Relaxed surfaces of AsGa2Ge2 (I41/amd)

Miller indices refer to the conventional cell with roughly a = 4.0 Å, c = 28.4 Å. A slab's termination, or an adsorbate's site, needn't be the most stable one. Unless it was free, the lattice is the bulk crystal's, which may come from another functional.

A (105) slab (8 As, 16 Ga and 16 Ge atoms), relaxed in r2SCAN:
40
Lattice="3.9557 0 0 -1.9778 17.6885 0 0 0 24.6354" pbc="T T F"
As 1.979 13.272 6.562
Ge 0.001 16.622 7.32
Ga 0.001 2.522 7.507
Ga 1.979 6.231 7.516
Ge 0.001 9.819 7.482
Ga 0.002 14.193 7.64
Ga 1.979 11.187 7.718
As 1.979 3.854 7.82
Ge 0.001 7.477 7.822
Ge 0.001 0.184 7.891
Ge 0.001 14.741 10.134
As 1.977 11.135 10.222
Ge -0.002 7.538 10.328
Ga 0.003 0.413 10.399
Ga 1.979 3.979 10.387
Ga -0.001 12.398 11.03
As 1.981 1.657 11.136
Ge 0.001 5.222 11.101
Ga 1.977 8.829 11.059
Ge 1.979 15.76 11.126
Ge -0.001 5.278 13.535
As 1.975 8.843 13.499
Ge -0.001 12.428 13.509
Ga 1.979 1.67 13.576
Ga 1.979 15.789 13.605
Ga 1.977 6.521 14.248
Ga -0.003 10.087 14.237
Ge 0.002 2.961 14.307
As 0.001 17.053 14.413
Ge 1.977 13.447 14.502
Ge -0.001 10.315 16.745
Ge -0.001 3.023 16.813
As 1.977 6.646 16.816
Ga -0.001 17.001 16.917
Ga 1.976 13.995 16.995
Ga 1.976 4.268 17.119
Ga -0.001 7.977 17.128
Ge -0.001 0.68 17.154
Ge 1.977 11.566 17.315
As -0.002 14.916 18.073

A (103) slab (6 As, 12 Ga and 12 Ge atoms), relaxed in r2SCAN with the first 12 atoms held:
30
Lattice="3.9557 0 0 -1.9778 15.8207 0 0 0 24.7605" pbc="T T F"
Ge 0 8.805 10.457
Ga 0 3.977 10.637
As 1.978 5.314 11.178
Ge 1.978 0.524 11.373
Ge 0 1.823 11.899
As 1.978 12.854 12.095
Ga 0 14.19 12.635
Ge 0 9.363 12.816
Ga 1.978 10.775 13.387
Ga 1.978 5.909 13.552
Ge 0 7.321 14.124
Ga 0 2.494 14.304
As 1.979 7.086 7.376
Ga 0.001 5.719 7.557
As 1.978 14.356 8.105
Ge 1.978 1.992 8.166
Ge 0 3.366 8.183
Ga 0 15.47 9.004
Ga 1.977 12.489 9.582
Ge -0.001 11.045 9.669
Ga 1.977 7.412 9.821
As 1.978 3.827 14.876
Ge 0.002 14.875 15.083
Ge 0.001 0.361 15.479
As 1.975 11.263 15.869
Ga -0.003 12.622 15.866
Ge 0 7.608 16.615
Ga 1.978 8.956 16.637
Ga 1.979 4.903 17.054
Ge 0.001 5.844 18.36

A (107) slab (8 As, 16 Ga and 16 Ge atoms), relaxed in r2SCAN:
40
Lattice="3.9557 0 0 -1.9778 20.1685 0 0 0 24.9698" pbc="T T F"
As 1.978 3.389 6.698
Ga 1.978 1.201 7.737
Ga 0 4.318 7.812
Ge 0 6.864 7.757
Ge 1.978 19.821 7.857
Ge 1.978 8.119 8.453
Ga 1.978 10.547 8.593
As 0 11.897 9.123
Ga 0 14.341 9.266
Ge 1.978 18.053 9.59
Ge 1.978 15.586 9.805
As 1.978 1.215 10.236
Ge 0 4.759 10.321
Ga 0 18.978 10.728
Ga 1.978 8.066 10.976
Ga 0 2.387 11.106
Ge 1.978 5.657 11.416
Ga 0 11.621 11.666
As 0 9.207 11.864
Ge 1.978 15.13 12.291
Ge 1.978 12.692 12.679
As 0 18.615 13.106
Ga 0 16.201 13.303
Ge 0 1.997 13.553
Ga 1.978 5.266 13.864
Ga 1.978 19.756 13.994
Ga 0 8.844 14.242
Ge 1.978 2.894 14.648
As 0 6.438 14.734
Ge 1.978 12.236 15.165
Ge 1.978 9.769 15.38
Ga 0 13.481 15.703
As 0 15.925 15.847
Ga 1.978 17.275 16.377
Ge 1.978 19.703 16.517
Ge 1.978 8.001 17.113
Ge 1.978 0.789 17.213
Ga 1.978 3.335 17.157
Ga 0 6.453 17.233
As 0 4.265 18.272
